Relaxed structures from a DFT study of Al(C2H5)Cl2 adsorbed on Al/Ni-terminated NiAl(110)

They can include metastable forms and reference structures, such as a clean host or a free molecule. Learned potentials proposed many of the starting structures, and made any amorphous part.

A slab (Al33C2Cl2H5Ni32), relaxed in rev-vdW-DF2 with the first 32 atoms held:
74
Lattice="9.9787 0 0 -3.3262 9.408 0 0 0 25" pbc="T T F"
Ni 0 0 6
Al 2.495 0 6
Ni 4.989 0 6
Al 7.484 0 6
Al -0.832 2.352 6
Ni 1.663 2.352 6
Al 4.158 2.352 6
Ni 6.652 2.352 6
Ni -1.663 4.704 6
Al 0.832 4.704 6
Ni 3.326 4.704 6
Al 5.821 4.704 6
Al -2.495 7.056 6
Ni 0 7.056 6
Al 2.495 7.056 6
Ni 4.989 7.056 6
Al 0.832 1.176 8.037
Ni 3.326 1.176 8.037
Al 5.821 1.176 8.037
Ni 8.316 1.176 8.037
Ni 0 3.528 8.037
Al 2.495 3.528 8.037
Ni 4.989 3.528 8.037
Al 7.484 3.528 8.037
Al -0.832 5.88 8.037
Ni 1.663 5.88 8.037
Al 4.158 5.88 8.037
Ni 6.653 5.88 8.037
Ni -1.663 8.232 8.037
Al 0.832 8.232 8.037
Ni 3.326 8.232 8.037
Al 5.821 8.232 8.037
Ni 9.976 0.003 10.023
Ni 1.657 2.35 10.021
Al 0.833 4.707 10.041
Ni 3.343 4.691 10.038
Al -2.492 7.065 10.046
Ni 0.003 7.053 10.014
Al 2.492 7.053 10.042
Ni 4.989 7.064 10.02
Al -0.838 9.402 10.045
Ni 4.994 0.018 10.072
Al 7.481 0.003 10.051
Al 4.151 2.342 10.053
Ni 6.642 2.361 10.09
Al 9.144 2.355 10.053
Al 5.828 4.714 10.051
Ni 8.3 4.694 10.075
Ni 3.291 1.153 11.956
Ni 8.305 1.182 11.953
Ni 0.013 3.545 11.957
Ni 4.973 3.542 11.983
Ni 1.665 5.877 11.964
Ni 6.661 5.921 11.957
Ni -1.675 8.241 11.976
Ni 3.317 8.217 11.953
Al 2.493 3.527 12.148
Al -0.818 5.904 12.145
Al 4.159 5.882 12.142
Al 0.815 8.211 12.143
Al 0.814 1.183 12.163
Al 5.809 8.247 12.164
Al 5.812 1.159 12.294
Al 7.497 3.542 12.298
Al 5.212 3.361 14.33
Cl 5.482 1.101 14.727
Cl 7.443 3.866 14.721
H 3.613 6.1 14.892
H 3.115 3.748 15.717
C 4.14 4.158 15.775
C 4.107 5.69 15.792
H 5.119 6.124 15.833
H 4.572 3.771 16.715
H 3.545 6.082 16.655

A slab (Al33C2Cl2H5Ni32), relaxed in rev-vdW-DF2 with the first 32 atoms held:
74
Lattice="9.9787 0 0 -3.3262 9.408 0 0 0 25" pbc="T T F"
Ni 0 0 6
Al 2.495 0 6
Ni 4.989 0 6
Al 7.484 0 6
Al -0.832 2.352 6
Ni 1.663 2.352 6
Al 4.158 2.352 6
Ni 6.652 2.352 6
Ni -1.663 4.704 6
Al 0.832 4.704 6
Ni 3.326 4.704 6
Al 5.821 4.704 6
Al -2.495 7.056 6
Ni 0 7.056 6
Al 2.495 7.056 6
Ni 4.989 7.056 6
Al 0.832 1.176 8.037
Ni 3.326 1.176 8.037
Al 5.821 1.176 8.037
Ni 8.316 1.176 8.037
Ni 0 3.528 8.037
Al 2.495 3.528 8.037
Ni 4.989 3.528 8.037
Al 7.484 3.528 8.037
Al -0.832 5.88 8.037
Ni 1.663 5.88 8.037
Al 4.158 5.88 8.037
Ni 6.653 5.88 8.037
Ni -1.663 8.232 8.037
Al 0.832 8.232 8.037
Ni 3.326 8.232 8.037
Al 5.821 8.232 8.037
Al -0.829 2.35 10.042
Ni -1.66 4.699 10.02
Al 5.827 4.712 10.042
Ni -0.004 7.054 10.026
Al 2.496 7.06 10.04
Ni 4.989 7.06 10.021
Al -0.84 9.394 10.037
Ni 6.653 9.403 10.025
Ni 4.987 0.025 10.06
Al 7.484 0 10.055
Ni 6.646 2.339 10.064
Ni 1.684 2.353 10.061
Al 4.163 2.36 10.059
Al 0.832 4.701 10.055
Ni 3.318 4.694 10.065
Al 7.481 7.05 10.051
Ni 5.011 3.556 11.946
Ni 3.317 1.165 11.975
Ni 8.32 1.181 11.963
Ni 0.002 3.517 11.959
Ni 1.67 5.889 11.956
Ni 6.655 5.879 11.976
Ni -1.675 8.206 11.968
Ni 3.323 8.233 11.959
Al 0.828 1.166 12.134
Al 4.169 5.902 12.149
Al 0.832 8.227 12.127
Al 7.5 3.541 12.153
Al -0.825 5.866 12.154
Al 5.816 8.233 12.166
Al 5.824 1.173 12.33
Al 2.492 3.533 12.317
Al 3.419 1.363 14.332
Cl 5.689 1.361 14.771
Cl 2.739 3.527 14.756
H -0.789 7.708 14.79
C 2.581 0.27 15.739
H 1.488 0.423 15.679
C -0.41 8.185 15.711
H 0.677 8.003 15.751
H -0.863 7.641 16.556
H 2.9 0.722 16.696

A slab (Al33C2Cl2H5Ni32), relaxed in rev-vdW-DF2 with the first 32 atoms held:
74
Lattice="9.9787 0 0 -3.3262 9.408 0 0 0 25" pbc="T T F"
Ni 0 0 6
Al 2.495 0 6
Ni 4.989 0 6
Al 7.484 0 6
Al -0.832 2.352 6
Ni 1.663 2.352 6
Al 4.158 2.352 6
Ni 6.652 2.352 6
Ni -1.663 4.704 6
Al 0.832 4.704 6
Ni 3.326 4.704 6
Al 5.821 4.704 6
Al -2.495 7.056 6
Ni 0 7.056 6
Al 2.495 7.056 6
Ni 4.989 7.056 6
Al 0.832 1.176 8.037
Ni 3.326 1.176 8.037
Al 5.821 1.176 8.037
Ni 8.316 1.176 8.037
Ni 0 3.528 8.037
Al 2.495 3.528 8.037
Ni 4.989 3.528 8.037
Al 7.484 3.528 8.037
Al -0.832 5.88 8.037
Ni 1.663 5.88 8.037
Al 4.158 5.88 8.037
Ni 6.653 5.88 8.037
Ni -1.663 8.232 8.037
Al 0.832 8.232 8.037
Ni 3.326 8.232 8.037
Al 5.821 8.232 8.037
Al 4.167 2.365 10.038
Ni 6.652 2.357 10.026
Ni -1.658 4.704 10.02
Al 0.834 4.703 10.042
Ni 3.331 4.706 10.025
Al 7.478 7.048 10.042
Ni 4.985 7.055 10.021
Al 4.154 9.406 10.04
Ni 0.006 0.011 10.065
Ni 1.668 2.332 10.06
Al -0.829 2.353 10.055
Al 5.825 4.709 10.051
Ni 0.009 7.067 10.064
Al 2.494 7.057 10.055
Al -0.838 9.401 10.059
Ni 1.638 9.402 10.06
Ni -1.682 8.202 11.946
Ni 3.332 1.188 11.975
Ni 8.308 1.167 11.956
Ni 0.01 3.531 11.959
Ni 5.009 3.548 11.969
Ni 1.66 5.875 11.963
Ni 6.654 5.879 11.976
Ni 3.323 8.235 11.959
Al 5.825 1.178 12.127
Al 2.502 3.535 12.134
Al 5.803 8.214 12.149
Al 7.499 3.527 12.154
Al -0.838 5.861 12.153
Al 4.155 5.885 12.166
Al 0.824 1.177 12.315
Al 0.834 8.231 12.331
Al 3.174 1.028 14.332
Cl 0.906 0.938 14.754
H 5.729 2.938 14.777
Cl 0.616 8.301 14.773
H 5.983 1.459 15.729
C 3.912 2.192 15.737
C 5.426 2.41 15.699
H 3.379 3.159 15.687
H 5.781 3.022 16.544
H 3.611 1.728 16.695

A slab (Al33C2Cl2H5Ni32), relaxed in rev-vdW-DF2 with the first 32 atoms held:
74
Lattice="9.9787 0 0 -3.3262 9.408 0 0 0 25" pbc="T T F"
Ni 0 0 6
Al 2.495 0 6
Ni 4.989 0 6
Al 7.484 0 6
Al -0.832 2.352 6
Ni 1.663 2.352 6
Al 4.158 2.352 6
Ni 6.652 2.352 6
Ni -1.663 4.704 6
Al 0.832 4.704 6
Ni 3.326 4.704 6
Al 5.821 4.704 6
Al -2.495 7.056 6
Ni 0 7.056 6
Al 2.495 7.056 6
Ni 4.989 7.056 6
Al 0.832 1.176 8.037
Ni 3.326 1.176 8.037
Al 5.821 1.176 8.037
Ni 8.316 1.176 8.037
Ni 0 3.528 8.037
Al 2.495 3.528 8.037
Ni 4.989 3.528 8.037
Al 7.484 3.528 8.037
Al -0.832 5.88 8.037
Ni 1.663 5.88 8.037
Al 4.158 5.88 8.037
Ni 6.653 5.88 8.037
Ni -1.663 8.232 8.037
Al 0.832 8.232 8.037
Ni 3.326 8.232 8.037
Al 5.821 8.232 8.037
Ni 9.975 0.002 10.023
Al 9.144 2.352 10.042
Ni -1.662 4.71 10.025
Al 5.831 4.719 10.035
Ni 0.003 7.053 10.023
Al 2.496 7.053 10.042
Ni 4.994 7.059 10.025
Al -0.837 9.4 10.042
Ni 4.998 0.009 10.064
Al 7.483 0.002 10.056
Al 4.15 2.342 10.055
Ni 6.63 2.348 10.059
Ni 1.669 2.364 10.064
Al 0.833 4.704 10.056
Ni 3.329 4.681 10.059
Al -2.491 7.062 10.052
Ni 3.306 1.148 11.946
Ni 8.313 1.182 11.96
Ni -0.003 3.522 11.962
Ni 4.996 3.537 11.962
Ni 1.669 5.88 11.96
Ni 6.667 5.901 11.968
Ni -1.663 8.232 11.977
Ni 3.321 8.227 11.962
Al 7.489 3.534 12.128
Al 4.162 5.887 12.127
Al 0.816 1.162 12.152
Al -0.824 5.878 12.165
Al 0.823 8.213 12.152
Al 5.816 8.239 12.165
Al 5.823 1.174 12.328
Al 2.492 3.53 12.329
Al 4.891 3.388 14.317
Cl 5.597 1.237 14.772
Cl 2.628 3.342 14.773
H 6.815 4.576 15.444
H 5.379 5.594 15.445
C 5.729 4.565 15.651
C 5.455 4.177 17.109
H 5.824 3.164 17.334
H 4.378 4.191 17.337
H 5.946 4.866 17.815

A slab (Al33C2Cl2H5Ni32), relaxed in rev-vdW-DF2 with the first 32 atoms held:
74
Lattice="9.9787 0 0 -3.3262 9.408 0 0 0 25" pbc="T T F"
Ni 0 0 6
Al 2.495 0 6
Ni 4.989 0 6
Al 7.484 0 6
Al -0.832 2.352 6
Ni 1.663 2.352 6
Al 4.158 2.352 6
Ni 6.652 2.352 6
Ni -1.663 4.704 6
Al 0.832 4.704 6
Ni 3.326 4.704 6
Al 5.821 4.704 6
Al -2.495 7.056 6
Ni 0 7.056 6
Al 2.495 7.056 6
Ni 4.989 7.056 6
Al 0.832 1.176 8.037
Ni 3.326 1.176 8.037
Al 5.821 1.176 8.037
Ni 8.316 1.176 8.037
Ni 0 3.528 8.037
Al 2.495 3.528 8.037
Ni 4.989 3.528 8.037
Al 7.484 3.528 8.037
Al -0.832 5.88 8.037
Ni 1.663 5.88 8.037
Al 4.158 5.88 8.037
Ni 6.653 5.88 8.037
Ni -1.663 8.232 8.037
Al 0.832 8.232 8.037
Ni 3.326 8.232 8.037
Al 5.821 8.232 8.037
Al 7.489 0.008 10.042
Ni 1.658 2.351 10.026
Al 4.158 2.357 10.04
Ni 6.652 2.357 10.021
Al 0.822 4.691 10.038
Ni 8.315 4.699 10.026
Al -2.493 7.054 10.042
Ni -3.324 9.403 10.02
Al 9.144 2.346 10.051
Ni 3.323 4.73 10.061
Al 5.82 4.705 10.055
Ni 4.982 7.044 10.063
Ni 0.02 7.058 10.06
Al 2.499 7.065 10.059
Al -0.832 9.406 10.055
Ni 1.654 9.399 10.065
Ni 3.348 8.26 11.946
Ni 3.332 1.187 11.956
Ni 8.317 1.175 11.976
Ni -0.013 3.503 11.97
Ni 4.985 3.53 11.959
Ni 1.652 5.872 11.975
Ni 6.655 5.885 11.963
Ni -1.663 8.222 11.959
Al 5.832 1.199 12.148
Al 2.494 3.524 12.127
Al -0.837 5.872 12.135
Al 0.837 1.163 12.153
Al 7.478 3.53 12.166
Al 5.836 8.245 12.154
Al 4.159 5.878 12.332
Al 0.828 8.24 12.313
Al 1.745 6.078 14.331
Cl 1.092 8.253 14.749
H 0.707 3.058 14.767
Cl 4.013 6.046 14.776
H 2.199 3.259 15.711
C 1.124 3.502 15.689
C 0.873 5.011 15.737
H -0.21 5.226 15.694
H 0.653 2.974 16.534
H 1.23 5.434 16.694
